Relaxed point defects in Ag6SiSO8 (I41/amd)

Each is one defect in a periodic cell, named by the atoms that it adds and removes. Nearby atoms may have rearranged, and its site needn't be the most stable one. Unless it was free, the lattice is the bulk crystal's, which may come from another functional.

One interstitial H atom (Ag24HO32S4Si4, charge +1), loosely relaxed in HSE06:
65
Lattice="-6.9337 -6.9337 0 6.9337 -6.9337 0 3.4669 -3.4669 9.0276" pbc="T T T"
Ag -1.502 -3.584 0.08
Ag 1.489 -3.579 0.104
O 5.558 -8.642 1.223
O -1.304 -8.677 1.311
O 1.391 -8.64 1.287
O 1.317 -1.755 1.276
O 3.442 -10.979 1.395
O -3.494 -6.443 1.392
O 3.493 -6.344 1.451
O 3.501 -3.946 1.472
Ag 0.005 -12.141 2.04
Ag -0.007 -5.258 2.063
Si 0.052 -8.673 2.228
S -3.491 -5.245 2.244
Si -0.049 -1.736 2.18
S 3.494 -5.158 2.31
Ag 3.482 -8.667 2.413
Ag -3.467 -8.64 2.398
O 2.244 -12.176 3.09
O 0.101 -10.032 3.132
O 6.904 -7.342 3.142
O -2.291 -5.249 3.087
O -0.117 -3.1 3.082
O 0.034 -7.345 3.191
O 2.292 -5.162 3.155
O 4.695 -5.163 3.158
Ag 1.558 -3.196 4.437
Ag 1.679 -14.14 4.482
Ag -1.582 -10.139 4.483
Ag 1.793 -10.144 4.497
Ag 5.151 -10.14 4.474
Ag -1.698 -7.216 4.495
Ag 1.749 -7.237 4.499
Ag 5.202 -7.236 4.481
O 6.02 -12.128 5.743
O -3.501 -9.842 5.717
O 3.457 -14.179 5.782
O 0.93 -12.129 5.769
O 3.479 -7.45 5.771
O 3.49 -10.122 5.885
O -1.455 -12.055 6.083
O 1.469 -5.102 6.076
H 3.385 -3.755 6.182
Ag 6.879 -8.645 6.528
Ag 0.038 -8.655 6.561
S 0.144 -5.155 6.749
Si 3.456 -15.444 6.788
S -0.137 -12.115 6.767
Si 3.471 -8.745 6.774
Ag 3.483 -12.145 6.933
Ag 3.475 -5.612 7.251
O -0.071 -13.337 7.577
O -0.008 -10.932 7.626
O 6.937 -10.888 7.584
O 0.075 -6.359 7.583
O 2.104 -15.55 7.67
O 2.12 -8.708 7.695
O 4.805 -8.681 7.721
O -2.123 -8.64 7.66
Ag 2.002 -13.829 9.006
Ag 4.958 -13.826 8.985
Ag -2.021 -10.397 8.997
Ag 2.024 -10.44 9.01
Ag 4.936 -10.396 9.023
Ag 8.932 -10.344 9.003

One interstitial H atom (Ag24HO32S4Si4, atomic moments summing to 0.7 μB), loosely relaxed in HSE06:
65
Lattice="-6.9337 -6.9337 0 6.9337 -6.9337 0 3.4669 -3.4669 9.0276" pbc="T T T"
Ag -1.506 -3.607 0.088
Ag 1.498 -3.596 0.115
O 5.55 -8.659 1.222
O -1.316 -8.662 1.338
O 1.396 -8.633 1.292
O 1.322 -1.766 1.289
O 3.432 -10.986 1.403
O -3.504 -6.447 1.389
O 3.504 -6.344 1.455
O 3.511 -3.948 1.47
Ag 0.004 -12.139 1.988
Ag -0.008 -5.261 2.047
Si 0.056 -8.666 2.232
S -3.498 -5.255 2.247
Si -0.053 -1.74 2.177
S 3.503 -5.155 2.312
Ag 3.483 -8.671 2.431
Ag -3.471 -8.639 2.462
O 2.239 -12.183 3.094
O 0.106 -10.038 3.118
O 6.889 -7.333 3.12
O -2.299 -5.259 3.091
O -0.123 -3.109 3.072
O 0.048 -7.335 3.191
O 2.3 -5.155 3.155
O 4.7 -5.154 3.161
Ag 1.56 -3.183 4.434
Ag 1.665 -14.143 4.483
Ag -1.586 -10.119 4.479
Ag 1.795 -10.144 4.494
Ag 5.151 -10.137 4.474
Ag -1.696 -7.223 4.498
Ag 1.755 -7.233 4.505
Ag 5.204 -7.235 4.481
O 6.014 -12.132 5.742
O -3.504 -9.843 5.726
O 3.452 -14.164 5.791
O 0.937 -12.128 5.771
O 3.483 -7.44 5.777
O 3.491 -10.128 5.884
O -1.445 -12.052 6.071
O 1.458 -5.108 6.066
H 3.382 -3.743 6.209
Ag 0.03 -8.659 6.528
Ag 6.892 -8.645 6.501
S 0.14 -5.162 6.747
Si 3.455 -15.436 6.789
S -0.135 -12.11 6.765
Si 3.474 -8.746 6.766
Ag 3.478 -12.144 6.973
Ag 3.48 -5.6 7.276
O -0.067 -13.328 7.58
O -0.004 -10.928 7.623
O 6.936 -10.899 7.585
O -2.116 -8.645 7.647
O 0.071 -6.367 7.58
O 2.096 -15.55 7.659
O 2.118 -8.71 7.68
O 4.817 -8.68 7.7
Ag 2.005 -13.817 9.007
Ag 4.95 -13.829 8.985
Ag -2.03 -10.406 8.992
Ag 2.024 -10.434 9.014
Ag 4.937 -10.388 9.02
Ag 8.94 -10.349 8.996

One interstitial H atom (Ag24HO32S4Si4, charge -1), loosely relaxed in HSE06:
65
Lattice="-6.9337 -6.9337 0 6.9337 -6.9337 0 3.4669 -3.4669 9.0276" pbc="T T T"
Ag -1.471 -10.346 0.023
Ag -5.539 -6.952 0.029
Ag 5.433 -6.957 0.045
Ag -1.466 -3.502 0.008
Ag 1.434 -3.419 0.017
O 1.431 -8.675 1.134
O 5.563 -8.699 1.318
O -1.281 -8.631 1.31
O -3.466 -6.458 1.429
O 3.459 -3.93 1.437
O 1.332 -1.731 1.368
O 3.518 -10.996 1.485
O 3.49 -6.33 1.494
Ag 0.014 -12.113 2.024
Ag 0.024 -5.215 2.04
Si 0.135 -8.664 2.15
Si 6.898 -8.668 2.264
S -3.453 -5.279 2.3
S 3.459 -5.111 2.307
Ag 3.44 -8.679 2.43
Ag -3.416 -8.656 2.549
O 0.19 -10.038 3.018
O 0.218 -7.295 3.025
O 2.261 -5.104 3.145
O 2.292 -12.214 3.151
O 6.87 -7.307 3.175
O -2.249 -5.316 3.152
O 4.653 -5.083 3.168
O -0.059 -3.08 3.197
Ag -1.75 -10.164 4.487
Ag 1.804 -10.123 4.466
Ag 5.186 -10.13 4.538
Ag -1.742 -7.169 4.481
Ag 1.819 -7.232 4.451
Ag 5.179 -7.205 4.515
Ag 1.624 -14.156 4.569
Ag 1.605 -3.163 4.576
H -1.177 -8.668 5.242
O 3.482 -7.318 5.847
O 1.127 -12.066 5.914
O -3.704 -10.033 5.943
O 3.497 -10.022 5.877
O 1.152 -5.29 5.917
O 3.261 -14.253 5.955
O 5.691 -12.205 5.951
O -1.268 -12.078 5.952
Ag 0.052 -8.679 6.499
Ag 6.904 -8.658 6.588
S -0.054 -12.1 6.781
Si 3.46 -8.66 6.781
S -0.031 -5.249 6.78
Si 3.299 -15.614 6.852
Ag 3.419 -12.171 6.992
Ag 3.406 -5.175 6.983
O -0.05 -13.329 7.585
O 6.917 -10.948 7.577
O -0.038 -10.94 7.675
O 2.085 -8.669 7.674
O 4.782 -8.616 7.744
O -0.014 -6.406 7.679
O 1.986 -15.597 7.844
O -2.26 -8.724 7.751
Ag 4.891 -13.948 9.003
Ag 2.023 -10.395 9.013
Ag 4.934 -10.355 8.992
